Relaxed structures from a DFT study of an O vacancy near the interface of amorphous Al2O3 on amorphous InGaZn4O7

They can include metastable forms and reference structures, such as a clean host or a free molecule. Learned potentials proposed many of the starting structures, and made any amorphous part.

A reaction's end (Al52Ga11H2In11O154Zn44, charge +2), relaxed in r2SCAN:
274
Lattice="11 0 0 0 11 0 0 0 25.5228" pbc="T T T"
Al 3.63 1.367 0.064
Zn 3.56 4.418 0.132
Zn 0.535 1.331 0.248
O 8.586 7.752 0.204
Al 10.715 4.58 0.352
Zn 2.229 7.027 0.413
Zn 5.086 8.666 0.387
Ga 6.641 0.526 0.514
Zn 10.544 7.928 0.523
O 7.004 9.745 0.588
H 5.233 4.18 0.656
In 7.721 5.807 0.787
O 3.214 8.879 0.787
O 6.028 7.127 1.311
Zn 8.6 2.297 1.455
O 2.966 5.653 1.466
O 3.964 1.884 1.713
O 10.401 1.57 1.84
O 6.859 1.396 2.118
O 7.738 3.998 2.064
O 10.839 4.484 2.135
O 0.863 7.626 2.103
In 7.745 8.465 2.145
In 5.654 3.225 2.408
Zn 4.492 6.519 2.396
Zn 1.334 5.718 2.621
O 8.668 6.594 2.596
Zn 2.377 8.93 2.666
Zn 10.751 10.903 2.836
O 9.543 9.373 2.944
O 1.687 10.714 2.944
Ga 3.049 0.973 3.077
Zn 0.333 2.789 3.184
O 4.826 4.921 3.424
Zn 10.507 7.73 3.605
O 3.809 7.921 3.611
In 8.936 4.818 3.702
O 6.938 9.589 3.653
O 4.409 0.003 3.829
O 2.168 2.469 3.8
Zn 6.32 0.625 3.864
O 5.525 2.511 4.421
O 1.925 5.492 4.475
Zn 5.255 8.971 4.48
Ga 8.652 10.029 4.605
O 10.202 3.37 4.717
O 10.29 0.175 4.797
In 3.368 3.877 4.769
Zn 5.703 5.784 4.931
O 0.933 8.392 4.878
O 9.962 6.296 5.04
Zn 2.614 7.323 5.09
O 7.552 5.039 5.307
O 7.675 0.437 5.359
Zn 0.962 10.318 5.38
O 6.362 7.42 5.599
Zn 4.322 0.564 5.707
In 0.368 4.831 5.787
O 8.959 8.631 5.751
Zn 9.449 1.579 5.93
Ga 8.132 6.886 5.938
O 2.47 0.271 6.175
In 6.469 3.253 6.22
O 4.651 4.646 6.163
O 5.055 9.784 6.23
O 1.866 3.597 6.655
In 10.749 7.938 6.661
O 3.296 7.737 6.835
Zn 6.66 10.812 6.929
O 5.428 1.472 7.052
Zn 1.57 1.663 7.057
O 8.229 2.476 7.149
Zn 5.406 8.187 7.292
O 0.791 9.548 7.411
Zn 2.904 9.621 7.39
O 0.611 6.163 7.451
O 10.745 1.5 7.583
O 8.804 6.939 7.736
Zn 4.714 5.111 8.045
O 6.283 4.037 8.247
Zn 2.397 6.805 8.229
O 6.783 9.594 8.42
Zn 9.745 2.879 8.544
Ga 2.008 3.855 8.528
Zn 4.275 1.197 8.589
O 5.628 6.761 8.553
Zn 0.084 10.863 8.641
Zn 7.038 2.344 8.802
O 2.608 2.142 8.896
Zn 7.324 5.629 8.889
O 3.888 10.312 8.93
Zn 10.271 5.73 8.964
O 3.134 5.141 9.159
In 8.381 8.521 9.209
O 8.823 4.479 9.335
O 0.423 4.006 9.41
O 9.563 10.159 9.69
O 2.361 7.763 9.838
O 5.73 1.388 9.94
O 8.605 2.047 10.069
Zn 5.721 10.227 10.072
O 10.437 7.175 10.241
O 1.201 10.988 10.249
O 7.549 7.065 10.439
Zn 5.544 7.286 10.409
In 2.874 9.621 10.693
Ga 8.594 0.379 10.821
In 2.176 1.711 10.982
Ga 1.086 7.284 11.038
Ga 8.453 3.684 11.099
Zn 3.483 5.119 11.231
O 6.63 3.914 11.332
O 4.788 8.848 11.257
O 7.231 10.313 11.31
Ga 5.446 2.479 11.38
Zn 0.438 4.401 11.37
Zn 10.831 10.02 11.413
O 3.745 3.198 11.56
Zn 9.002 6.943 11.746
O 3.503 0.324 11.822
O 9.635 4.945 11.826
O 4.957 6.14 11.947
O 1.712 5.787 12.028
O 1.208 8.823 12.041
O 9.789 0.42 12.206
O 0.752 2.668 12.163
O 9.406 8.631 12.666
Zn 6.494 5.309 12.755
O 8.467 2.641 12.861
Zn 4.753 7.837 12.982
Zn 7.765 9.583 13.013
O 5.662 1.619 13.113
Ga 10.2 1.994 13.133
Al 4.149 0.532 13.418
O 8.021 6.214 13.613
Zn 0.029 8.572 13.675
Zn 9.688 5.268 13.774
O 3.019 7.53 13.855
Zn 4.313 3.282 13.967
Al 2.004 6.079 13.984
Ga 7.124 2.428 14.088
Zn 1.6 2.665 14.13
O 6.349 8.283 14.132
O 2.726 4.437 14.2
O 0.224 6.651 14.211
O 3.235 1.664 14.315
O 6.197 4.074 14.316
O 4.246 9.974 14.326
O 0.23 1.234 14.406
O 10.509 3.697 14.375
O 7.213 10.616 14.593
O 1.246 9.597 14.84
Al 2.874 8.912 14.919
Al 7.615 7.3 14.963
Al 5.801 9.728 15.244
Al 0.373 10.977 15.534
O 7.782 1.883 15.747
O 9.093 7.794 15.845
O 9.714 10.411 15.949
Al 8.133 0.177 15.952
Al 5.894 4.747 16.033
O 4.388 5.721 15.966
O 1.84 6.029 15.974
Al 0.177 6.701 16.037
O 4.583 3.262 16.123
Al 10.736 3.745 16.091
Al 2.973 4.445 16.084
O 1.487 3.255 16.228
O 6.95 6.331 16.285
O 5.319 0.142 16.551
O 10.086 5.395 16.567
O 3.219 8.407 16.573
O 6.408 8.893 16.705
Al 4.808 1.778 17.037
O 7.351 4.114 17.016
Al 9.755 8.958 16.959
O 0.905 0.49 17.054
O 0.347 8.175 17.081
O 9.842 2.813 17.224
Al 3.509 6.51 17.343
Al 8.465 5.411 17.439
Al 1.603 1.971 17.469
Al 7.946 2.493 17.518
O 7.734 0.045 17.714
Al 6.432 7.468 17.803
Al 1.945 8.655 17.802
O 3.272 1.528 17.906
O 3.074 4.745 17.867
Al 6.076 10.259 17.97
O 6.114 2.321 18.192
O 5.065 6.49 18.398
O 7.775 6.599 18.637
O 2.463 7.212 18.62
O 9.437 9.385 18.664
O 2.221 10.027 18.836
O 1.075 2.925 18.87
O 9.162 4.562 19.039
O 8.765 1.904 19.113
Al 10.182 3.054 19.068
O 5.939 8.816 19.059
Al 8.925 0.133 19.226
Al 3.308 0.353 19.234
Al 2.44 4.151 19.346
O 5.066 0.123 19.357
Al 5.622 3.065 19.673
O 3.853 3.123 20.029
Al 10.002 8.459 20.043
O 1.166 5.264 20.056
Al 8.31 5.652 20.096
Al 5.16 5.996 20.066
O 10.655 0.223 20.248
O 0.723 8.398 20.153
Al 2.049 6.957 20.321
O 6.386 4.655 20.354
Al 1.173 10.13 20.399
Al 4.986 8.722 20.542
O 7.729 10.832 20.542
O 3.562 5.671 20.639
O 9.466 6.899 20.564
O 2.411 0.434 20.783
Al 6.09 0.386 20.89
O 10.56 3.015 20.931
O 3.278 8.393 20.986
O 5.833 2.118 21.136
O 5.834 7.222 21.182
Al 0.639 4.317 21.406
O 9.404 9.129 21.594
Al 10.766 1.404 21.657
O 5.296 10.001 21.684
Al 4.087 2.687 21.806
O 8.209 5.472 22.01
O 2.269 3.721 22.065
O 1.829 6.66 22.143
Al 9.037 7.378 22.221
Al 8.402 10.496 22.193
Al 6.568 4.471 22.333
O 0.904 10.081 22.374
O 9.285 1.066 22.538
Al 3.31 5.387 22.488
Al 2.33 0.325 22.583
O 4.799 4.17 22.557
O 3.93 1.179 22.75
Al 2.924 8.122 22.75
O 1.08 1.64 22.94
O 10.82 4.859 22.899
O 6.834 0.363 22.953
Al 5.897 7.369 23.032
O 7.764 3.332 23.06
O 7.627 7.8 23.129
O 4.183 6.904 23.185
Al 9.099 4.535 23.301
O 10.435 7.524 23.302
Al 5.048 10.628 23.384
Al 7.931 1.654 23.52
Al 10.627 9.334 23.455
O 3.239 9.876 23.491
Al 0.839 6.391 23.668
Al 1.723 3.256 23.806
O 6.398 5.688 23.853
O 8.934 9.918 23.872
O 2.319 5.101 24.08
O 5.764 8.917 24.089
O 1.912 7.903 24.244
H 5.602 5.329 24.269
Al 7.699 8.879 24.595
O 3.16 2.798 24.752
Al 2.122 9.613 25.036
O 5.05 0.434 25.081
O 0.457 3.177 25.11
O 9.088 4.715 25.08
O 0.291 9.584 25.143
O 7.955 1.574 25.252
O 0.341 6.153 25.421
O 2.173 0.38 25.462

A reaction's end (Al52Ga11H2In11O154Zn44, charge +2), relaxed in r2SCAN:
274
Lattice="11 0 0 0 11 0 0 0 25.5228" pbc="T T T"
O 8.589 7.744 0.184
Zn 0.586 1.302 0.349
Zn 2.748 4.335 0.282
Al 10.71 4.612 0.424
Zn 5.089 8.627 0.371
Ga 6.68 0.476 0.517
Zn 10.523 7.957 0.492
In 7.635 5.832 0.649
Zn 2.207 7.154 0.561
O 7.003 9.701 0.573
O 3.219 8.942 0.801
Zn 8.572 2.34 1.431
O 5.983 7.17 1.407
O 3.9 2.022 1.612
O 2.877 5.655 1.55
O 10.377 1.603 1.847
O 7.642 4.005 2.028
O 6.831 1.359 2.125
O 0.849 7.694 2.13
In 7.72 8.439 2.135
O 10.791 4.527 2.208
Zn 4.464 6.516 2.422
In 5.676 3.148 2.47
O 8.641 6.576 2.539
Zn 1.239 5.807 2.722
Zn 2.399 9.034 2.69
O 1.654 10.814 2.729
Zn 10.72 10.914 2.848
O 9.503 9.394 2.94
Ga 3.009 1.048 3.006
Zn 0.278 2.799 3.215
O 4.803 4.86 3.361
Zn 10.462 7.774 3.628
O 3.755 7.924 3.623
O 6.903 9.581 3.642
In 8.895 4.836 3.662
O 4.328 0.042 3.756
O 2.136 2.515 3.762
Zn 6.272 0.566 3.866
O 5.488 2.467 4.453
O 1.888 5.52 4.527
Zn 5.264 8.894 4.48
Ga 8.61 10.036 4.594
O 10.143 3.371 4.734
O 10.259 0.189 4.793
In 3.31 3.892 4.789
Zn 5.698 5.737 4.886
O 0.883 8.422 4.904
O 9.923 6.3 5.03
Zn 2.564 7.364 5.119
O 7.646 0.446 5.349
O 7.526 5.017 5.289
Zn 0.858 10.322 5.489
O 6.32 7.39 5.574
Zn 4.268 0.542 5.667
O 8.922 8.627 5.72
In 0.309 4.828 5.809
Zn 9.412 1.596 5.93
Ga 8.096 6.881 5.927
O 4.631 4.655 6.139
O 2.424 0.255 6.175
In 6.436 3.227 6.235
O 5.049 9.787 6.178
O 1.837 3.597 6.647
In 10.685 7.928 6.694
O 3.266 7.764 6.854
Zn 6.622 10.833 6.926
O 5.368 1.46 7.032
Zn 1.558 1.661 7.08
O 8.191 2.457 7.169
Zn 5.373 8.213 7.295
O 0.729 9.544 7.439
Zn 2.846 9.627 7.423
O 0.575 6.16 7.459
O 10.72 1.501 7.575
O 8.777 6.962 7.723
Zn 4.693 5.132 8.027
O 6.25 4.042 8.24
Zn 2.363 6.805 8.234
O 6.739 9.596 8.404
Ga 1.991 3.857 8.53
O 5.615 6.772 8.54
Zn 4.259 1.2 8.595
Zn 9.73 2.875 8.556
Zn 0.05 10.884 8.668
Zn 7.025 2.369 8.834
O 2.579 2.137 8.878
Zn 7.301 5.631 8.896
O 3.86 10.316 8.929
Zn 10.252 5.726 8.995
O 3.116 5.149 9.14
In 8.335 8.542 9.226
O 8.798 4.479 9.33
O 0.404 4.003 9.408
O 9.533 10.168 9.691
O 2.335 7.772 9.834
O 5.718 1.389 9.941
O 8.596 2.054 10.083
Zn 5.695 10.236 10.081
O 10.425 7.184 10.244
O 1.178 10.989 10.26
O 7.532 7.062 10.436
Zn 5.521 7.281 10.405
In 2.854 9.621 10.705
Ga 8.578 0.387 10.836
In 2.164 1.709 10.982
Ga 8.444 3.689 11.118
Ga 1.072 7.288 11.05
Zn 3.47 5.114 11.247
O 4.772 8.846 11.246
O 6.618 3.915 11.328
O 7.227 10.29 11.293
Ga 5.425 2.485 11.386
Zn 0.433 4.403 11.381
Zn 10.801 10.008 11.431
O 3.721 3.193 11.494
O 3.509 0.328 11.807
O 9.63 4.954 11.821
Zn 8.989 6.951 11.752
O 4.948 6.141 11.943
O 1.706 5.79 12.028
O 1.205 8.829 12.048
O 9.777 0.432 12.212
O 0.743 2.67 12.155
O 9.419 8.653 12.642
Zn 6.483 5.311 12.761
O 8.469 2.658 12.87
Zn 4.745 7.842 12.982
Zn 7.753 9.566 13.011
O 5.664 1.62 13.108
Ga 10.201 2.002 13.142
Al 4.146 0.535 13.41
O 8.019 6.23 13.597
Zn 0.023 8.592 13.697
Zn 9.686 5.285 13.781
O 3.016 7.536 13.858
Zn 4.33 3.273 14.045
Al 2.009 6.081 14.001
Ga 7.127 2.426 14.096
Zn 1.604 2.688 14.131
O 6.352 8.299 14.098
O 2.746 4.442 14.2
O 0.223 6.671 14.209
O 3.229 1.67 14.293
O 6.2 4.074 14.318
O 4.241 9.977 14.31
O 0.239 1.25 14.409
O 10.537 3.721 14.364
O 7.223 10.611 14.588
O 1.252 9.62 14.842
Al 2.872 8.92 14.925
Al 7.596 7.306 14.96
Al 5.795 9.741 15.231
Al 0.389 0.003 15.552
O 7.809 1.871 15.74
O 9.065 7.829 15.831
Al 8.144 0.163 15.95
Al 5.909 4.767 16.041
O 4.381 5.719 15.989
O 1.834 6.02 15.961
Al 0.191 6.709 16.037
O 9.737 10.422 15.953
O 4.604 3.26 16.145
Al 10.767 3.77 16.083
Al 2.977 4.463 16.112
O 1.509 3.269 16.234
O 6.901 6.344 16.249
O 5.335 0.149 16.523
O 10.101 5.41 16.555
O 3.21 8.419 16.578
O 6.338 8.867 16.686
O 7.391 4.127 16.975
Al 9.754 8.963 16.961
O 0.924 0.531 17.065
Al 4.843 1.775 17.067
O 0.349 8.18 17.071
O 9.868 2.835 17.206
Al 3.539 6.518 17.387
Al 1.632 2.007 17.497
Al 7.97 2.512 17.491
Al 8.518 5.386 17.483
O 7.741 10.972 17.699
Al 6.45 7.451 17.8
Al 1.942 8.658 17.805
O 3.294 1.53 17.914
O 3.082 4.759 17.895
Al 6.075 10.22 17.938
O 6.178 2.295 18.183
O 5.051 6.551 18.435
O 7.796 6.587 18.589
O 2.454 7.219 18.629
O 9.494 9.404 18.671
O 1.113 2.957 18.9
O 2.209 10.027 18.851
Al 10.196 3.051 19.04
O 9.19 4.56 19.045
O 8.789 1.874 19.06
O 6.03 8.815 19.085
Al 8.937 0.111 19.201
Al 3.317 0.341 19.223
O 5.072 0.096 19.285
Al 2.524 4.197 19.427
Al 5.767 3.081 19.682
O 3.957 3.111 20.028
O 6.485 4.663 20.085
O 1.163 5.315 20.059
Al 8.233 5.589 20.13
Al 5.233 5.921 20.07
Al 10.017 8.478 20.065
O 0.744 8.402 20.198
O 10.68 0.222 20.253
Al 2.044 6.985 20.332
Al 1.192 10.143 20.42
O 9.367 6.96 20.48
O 7.771 10.793 20.548
O 3.612 5.567 20.636
Al 5.079 8.625 20.566
Al 6.106 0.314 20.77
O 2.46 0.444 20.8
O 10.518 2.997 20.882
O 3.352 8.323 20.992
O 5.869 2.021 21.111
O 5.895 7.138 21.207
Al 0.585 4.305 21.334
Al 10.728 1.407 21.629
O 5.323 9.99 21.645
Al 4.199 2.574 21.734
O 9.522 9.14 21.665
O 2.226 3.728 21.98
O 8.501 5.471 22.049
O 1.866 6.64 22.155
Al 9.073 7.241 22.209
Al 8.413 10.456 22.213
O 0.95 10.1 22.386
O 9.258 1.078 22.525
Al 3.29 5.327 22.465
Al 2.333 0.338 22.604
O 3.933 1.178 22.815
O 4.683 3.969 22.832
Al 3.039 8.051 22.761
O 1.017 1.666 22.94
O 6.863 0.275 23.043
O 10.903 4.505 23.018
Al 5.993 7.163 23.102
O 7.673 7.808 23.078
O 4.241 6.766 23.161
O 7.644 3.302 23.318
Al 9.062 4.455 23.327
O 10.497 7.444 23.283
Al 10.624 9.293 23.369
Al 5.108 10.54 23.369
O 3.292 9.834 23.473
Al 7.942 1.586 23.571
Al 1.442 3.347 23.638
Al 0.929 6.419 23.725
Al 6.138 4.121 23.853
O 8.971 9.908 23.896
H 3.865 3.209 24.017
O 2.242 5.066 24.038
O 5.771 8.825 24.079
O 6.501 5.766 24.271
O 2.023 7.85 24.276
O 3.181 2.84 24.641
Al 7.712 8.857 24.556
Al 2.153 9.607 24.98
O 5.082 0.393 25.086
O 9.142 4.629 25.126
O 0.335 9.537 25.081
O 2.198 0.422 25.326
O 8.058 1.455 25.3
H 5.736 3.439 25.34
O 0.732 3.256 25.356
Al 3.682 1.347 25.508
O 0.375 6.163 25.468

A reaction's end (Al52Ga11H2In11O154Zn44, charge +2), relaxed in r2SCAN:
274
Lattice="11 0 0 0 11 0 0 0 25.5228" pbc="T T T"
Al 3.657 1.422 0.053
Zn 3.14 4.48 0.124
O 8.572 7.785 0.15
Zn 0.526 1.335 0.242
Al 10.72 4.592 0.347
Zn 5.065 8.674 0.409
Ga 6.64 0.516 0.537
In 7.597 5.842 0.533
Zn 2.191 7.141 0.471
Zn 10.517 7.941 0.462
O 7.013 9.752 0.612
O 3.193 8.935 0.803
O 5.989 7.173 1.348
Zn 8.596 2.315 1.458
O 2.971 5.703 1.47
O 4.01 1.98 1.705
O 10.388 1.572 1.833
O 7.604 3.97 1.992
O 10.844 4.48 2.127
O 0.87 7.649 2.101
In 7.747 8.407 2.122
O 6.876 1.339 2.178
Zn 4.517 6.509 2.422
O 8.629 6.513 2.426
In 5.7 3.1 2.614
Zn 1.301 5.743 2.629
Zn 2.405 8.969 2.691
Zn 10.735 10.899 2.82
O 9.538 9.351 2.948
O 1.677 10.742 2.941
Ga 3.049 0.998 3.05
Zn 0.315 2.788 3.179
O 4.823 4.855 3.386
In 8.887 4.83 3.606
Zn 10.536 7.751 3.608
O 3.796 7.894 3.626
O 6.95 9.494 3.672
Zn 6.322 0.443 3.839
O 2.157 2.483 3.762
O 4.395 10.974 3.754
O 1.898 5.497 4.469
Zn 5.257 8.899 4.504
O 5.364 2.427 4.567
Ga 8.667 10.007 4.609
O 10.157 3.389 4.679
O 10.288 0.175 4.785
In 3.318 3.868 4.809
Zn 5.699 5.757 4.918
O 0.936 8.407 4.885
O 9.904 6.315 4.969
Zn 2.598 7.313 5.107
O 7.662 0.414 5.333
O 7.527 4.988 5.253
Zn 0.986 10.35 5.362
O 6.368 7.389 5.603
Zn 4.371 0.629 5.655
In 0.31 4.846 5.76
O 8.958 8.645 5.795
Zn 9.441 1.581 5.915
Ga 8.146 6.875 5.928
O 2.511 0.315 6.127
O 4.629 4.674 6.158
O 5.044 9.8 6.203
In 6.457 3.249 6.254
O 1.831 3.609 6.626
In 10.757 7.984 6.682
O 3.306 7.746 6.829
Zn 6.662 10.808 6.933
Zn 1.572 1.658 7.049
O 5.465 1.452 7.108
O 8.226 2.466 7.141
Zn 5.423 8.202 7.303
Zn 2.954 9.653 7.341
O 0.591 6.182 7.411
O 0.825 9.595 7.384
O 10.742 1.509 7.561
O 8.793 6.915 7.729
Zn 4.703 5.123 8.047
Zn 2.392 6.817 8.215
O 6.264 4.033 8.255
O 6.771 9.564 8.402
Zn 9.734 2.877 8.537
Ga 1.992 3.86 8.508
Zn 4.267 1.198 8.606
O 5.622 6.761 8.555
Zn 0.09 10.879 8.634
Zn 7.019 2.329 8.808
O 2.591 2.144 8.864
Zn 7.313 5.629 8.896
Zn 10.251 5.732 8.95
O 3.889 10.31 8.923
O 3.112 5.149 9.138
In 8.376 8.516 9.223
O 8.808 4.472 9.329
O 0.406 4.019 9.383
O 9.563 10.163 9.66
O 2.333 7.772 9.819
O 5.724 1.374 9.96
O 8.594 2.043 10.061
Zn 5.711 10.222 10.072
O 10.42 7.183 10.22
O 1.195 10.996 10.242
O 7.54 7.056 10.439
Zn 5.537 7.281 10.413
In 2.864 9.62 10.683
Ga 8.591 0.372 10.805
In 2.172 1.715 10.974
Ga 1.068 7.287 11.028
Ga 8.443 3.681 11.098
Zn 3.469 5.117 11.236
O 4.776 8.845 11.249
O 6.621 3.914 11.329
O 7.249 10.269 11.275
Ga 5.433 2.483 11.387
Zn 0.426 4.403 11.354
Zn 10.823 10.022 11.407
O 3.727 3.195 11.502
O 3.5 0.323 11.809
O 9.627 4.947 11.816
Zn 8.993 6.943 11.751
O 4.947 6.137 11.944
O 1.699 5.79 12.012
O 1.203 8.826 12.029
O 0.739 2.672 12.142
O 9.78 0.425 12.19
O 9.411 8.643 12.642
Zn 6.484 5.307 12.757
O 8.465 2.646 12.86
Zn 4.747 7.838 12.981
Zn 7.759 9.577 13.009
O 5.659 1.62 13.114
Ga 10.198 1.994 13.123
Al 4.139 0.535 13.409
O 8.016 6.221 13.601
Zn 0.023 8.588 13.673
Zn 9.681 5.269 13.769
O 3.009 7.535 13.842
Zn 4.324 3.274 14.025
Al 1.997 6.082 13.979
Ga 7.128 2.425 14.094
Zn 1.593 2.682 14.123
O 6.348 8.295 14.114
O 2.736 4.442 14.185
O 0.211 6.665 14.189
O 3.222 1.671 14.293
O 6.201 4.073 14.319
O 4.241 9.979 14.315
O 0.231 1.236 14.39
O 10.524 3.709 14.367
O 7.219 10.615 14.589
O 1.245 9.61 14.832
Al 2.869 8.916 14.91
Al 7.602 7.302 14.957
Al 5.794 9.741 15.238
Al 0.375 10.992 15.536
O 7.801 1.879 15.746
O 9.077 7.814 15.83
O 1.821 6.025 15.941
Al 8.135 0.171 15.956
Al 5.9 4.763 16.037
O 4.383 5.726 15.965
Al 0.17 6.713 16.016
O 9.723 10.416 15.956
O 4.593 3.265 16.135
Al 10.752 3.767 16.085
Al 2.966 4.468 16.085
O 1.496 3.269 16.224
O 6.924 6.341 16.267
O 5.33 0.15 16.536
O 10.089 5.41 16.557
O 3.212 8.411 16.561
O 6.364 8.885 16.7
O 0.907 0.525 17.047
O 7.37 4.127 16.997
Al 9.745 8.959 16.964
Al 4.828 1.78 17.057
O 0.34 8.178 17.06
O 9.854 2.844 17.221
Al 3.534 6.525 17.358
Al 1.615 1.997 17.479
Al 7.964 2.511 17.507
Al 8.493 5.406 17.459
O 7.74 0.002 17.712
Al 6.443 7.469 17.804
Al 1.934 8.652 17.782
O 3.28 1.531 17.905
O 3.072 4.768 17.863
Al 6.074 10.24 17.96
O 6.154 2.309 18.184
O 5.059 6.532 18.409
O 7.807 6.622 18.602
O 2.456 7.221 18.609
O 9.45 9.367 18.679
O 2.188 10.023 18.82
O 1.093 2.947 18.884
O 8.787 1.889 19.087
Al 10.189 3.066 19.064
O 9.156 4.565 19.055
O 5.989 8.816 19.09
Al 8.934 0.117 19.221
Al 3.299 0.332 19.209
O 5.058 0.108 19.309
Al 2.485 4.184 19.369
Al 5.71 3.103 19.664
O 3.922 3.161 20.012
O 1.169 5.288 20.042
Al 8.194 5.609 20.101
Al 5.181 5.973 20.069
Al 9.978 8.411 20.058
O 10.659 0.227 20.245
O 6.446 4.697 20.155
O 0.705 8.379 20.157
Al 2.048 6.975 20.312
Al 1.161 10.12 20.39
O 7.737 10.826 20.545
O 3.561 5.669 20.621
O 9.368 6.876 20.593
Al 5.032 8.681 20.579
O 2.422 0.426 20.762
Al 6.081 0.369 20.813
O 10.554 3.022 20.93
O 3.297 8.402 20.978
O 5.859 2.089 21.106
O 5.838 7.175 21.231
Al 0.644 4.327 21.374
Al 10.757 1.406 21.64
O 9.445 9.132 21.619
O 5.301 10.023 21.674
Al 4.179 2.7 21.773
O 2.288 3.726 22.022
O 8.155 5.468 22.111
O 1.827 6.689 22.131
Al 8.396 10.486 22.197
Al 8.993 7.36 22.251
O 0.927 10.081 22.358
Al 2.354 0.336 22.548
O 9.279 1.081 22.53
Al 3.325 5.409 22.469
O 4.842 4.208 22.554
Al 2.928 8.138 22.742
O 3.936 1.219 22.754
Al 6.554 4.6 22.825
O 1.084 1.639 22.927
O 10.837 4.849 22.88
O 6.85 0.333 23.015
O 7.591 7.919 23.084
O 7.753 3.324 23.189
O 4.164 6.91 23.188
Al 5.896 7.322 23.154
Al 9.139 4.5 23.292
O 10.415 7.515 23.322
Al 10.625 9.339 23.415
Al 5.07 10.637 23.383
O 3.245 9.909 23.49
Al 7.943 1.626 23.553
Al 1.722 3.234 23.732
Al 0.844 6.405 23.656
O 8.961 9.956 23.883
O 2.253 5.107 24.013
O 6.435 5.795 24.142
O 5.732 8.934 24.128
O 1.916 7.926 24.244
Al 7.69 8.942 24.581
O 3.207 2.87 24.733
Al 2.127 9.661 25.02
O 5.058 0.465 25.094
O 0.529 3.198 25.124
O 9.126 4.686 25.071
O 0.3 9.619 25.121
H 5.515 3.471 25.231
O 7.969 1.548 25.292
O 0.364 6.165 25.43
O 2.199 0.435 25.482
H 6.202 3.272 25.454
